Relaxed surfaces of PS2IZn4 (I-4)

Miller indices refer to the conventional cell with roughly a = 5.7 Å, c = 11.2 Å. A slab's termination, or an adsorbate's site, needn't be the most stable one. Unless it was free, the lattice is the bulk crystal's, which may come from another functional.

A (102) slab (6 I, 6 P, 12 S and 24 Zn atoms), relaxed in r2SCAN with the first 16 atoms held:
48
Lattice="5.6064 0 0 0 15.9076 0 0 0 24.7871" pbc="T T F"
Zn 1.567 0.03 11.117
S 2.803 2.001 11.422
P 2.803 5.978 11.422
Zn 1.236 7.662 11.441
I 2.803 9.955 11.422
Zn 1.173 12.204 11.447
S 2.803 13.932 11.422
Zn 1.63 4.016 11.682
Zn 4.37 6.008 13.105
I 0 0.025 13.41
Zn 3.976 2.274 13.435
S 0 4.002 13.41
S 0 7.979 13.41
P 0 11.956 13.41
Zn 4.039 13.64 13.429
Zn 4.433 9.994 13.67
P 2.899 9.886 7.116
I 2.818 13.961 7.234
S 2.953 2.009 7.406
S 2.906 6.108 7.365
Zn 2.19 4.068 7.767
Zn 1.543 0.343 7.942
Zn 1.765 8.078 7.91
Zn 1.657 11.501 8.004
Zn 4.316 9.904 8.914
I 0.015 4.029 9.365
Zn 3.912 6.333 9.43
S 5.602 7.983 9.449
Zn 4.084 1.738 9.456
S 5.56 11.911 9.454
P 5.558 15.89 9.471
Zn 4.369 13.923 9.593
Zn 1.458 11.995 15.2
S 2.732 9.979 15.323
P 2.795 2.033 15.379
S 2.763 13.957 15.402
Zn 1.228 3.704 15.46
I 2.861 5.985 15.461
Zn 1.113 8.184 15.505
Zn 1.634 0.112 15.749
Zn 4.517 2.083 16.85
Zn 4.537 14.248 16.776
Zn 4.228 9.356 16.868
Zn 5.086 6.004 17.255
S 0.049 0.128 17.435
S 0.144 3.891 17.485
I 0.001 12.001 17.595
P 0.244 8.078 17.659

A (100) slab (4 I, 4 P, 8 S and 16 Zn atoms), relaxed in r2SCAN:
32
Lattice="5.6064 0 0 0 11.2838 0 0 0 25.1616" pbc="T T F"
Zn 1.566 6.964 7.937
P 3.032 5.378 8.099
I 0.009 2.779 8.16
Zn 4.188 9.971 8.279
S 2.684 0.174 8.372
S 0.082 8.46 8.607
Zn 4.289 6.557 9.601
Zn 1.614 4.334 9.679
Zn 1.303 10.261 9.8
Zn 4.162 1.433 9.911
S 2.785 2.865 11.145
P 5.543 0.095 11.23
S 0.069 5.576 11.17
I 2.852 8.453 11.193
Zn 1.615 1.23 12.335
Zn 3.955 4.462 12.357
Zn 1.188 6.872 12.827
Zn 4.455 10.104 12.804
P 2.866 5.737 13.932
I 5.557 2.811 13.968
S 0.018 8.507 14.017
S 2.734 11.218 13.991
Zn 4.248 7.075 15.25
Zn 1.5 4.619 15.361
Zn 1.189 9.976 15.483
Zn 4.12 0.915 15.561
S 2.721 2.818 16.554
S 0.119 5.816 16.79
Zn 4.221 4.329 16.882
I 2.794 8.421 17.001
P 5.378 11.02 17.062
Zn 1.237 1.322 17.224

A (103) slab (4 I, 4 P, 8 S and 16 Zn atoms), relaxed in r2SCAN with the first 11 atoms held:
32
Lattice="5.6064 0 0 -2.8032 10.1268 0 0 0 26.3425" pbc="T T F"
S 2.803 3.959 11.044
Zn 1.567 5.985 11.139
S 2.803 7.858 11.825
Zn 1.63 9.783 12.476
P 0 1.631 12.606
Zn 4.039 3.278 12.956
I 0 5.53 13.387
Zn -1.63 7.73 13.853
S 0 9.43 14.168
Zn 1.567 1.33 14.263
S 2.803 3.202 14.949
I 2.868 4.754 6.926
S 2.919 8.575 7.894
Zn 1.577 6.736 8.052
Zn 4.966 0.385 8.632
S 0.103 2.454 8.646
Zn 4.323 4.247 9.151
P -0.046 6.192 9.523
Zn -1.502 7.928 9.79
I 2.802 0.093 10.24
Zn 1.084 2.392 10.707
Zn 1.62 5.134 15.492
P 2.769 7.106 15.727
Zn 1.217 8.763 16.084
I 0.057 0.873 16.615
Zn 3.895 3.096 17.026
S -0.1 4.877 17.175
Zn -1.165 7.088 17.228
S 0.179 8.607 18.178
Zn 2.304 0.606 18.341
Zn 1.297 3.733 18.438
P 3.033 2.588 19.137

A (101) slab (3 I, 3 P, 6 S and 12 Zn atoms), relaxed in r2SCAN with the first 10 atoms held:
24
Lattice="5.6064 0 0 -2.8032 6.2999 0 0 0 28.6004" pbc="T T F"
I 0 1.279 11.419
Zn 1.236 5.409 12.161
P 2.803 3.805 12.674
Zn 1.63 2.026 13.54
S 2.803 0.032 13.929
Zn -1.236 4.365 14.262
S 0 2.558 15.184
Zn 3.976 0.926 15.754
I 2.803 5.084 16.44
Zn 1.236 2.915 17.182
P -2.64 6.199 7.321
Zn 4.317 1.437 7.897
Zn 1.773 4.76 8.62
S 2.708 2.553 8.906
Zn 1.464 0.457 9.162
S -0.002 5.027 10.1
Zn 3.959 3.393 10.767
P 2.837 1.355 17.688
Zn -1.105 5.92 18.671
S -0.003 3.829 18.939
Zn 4.34 1.81 19.417
S 0.072 0.082 20.216
Zn 1.803 4.428 20.2
I 2.926 2.604 21.618
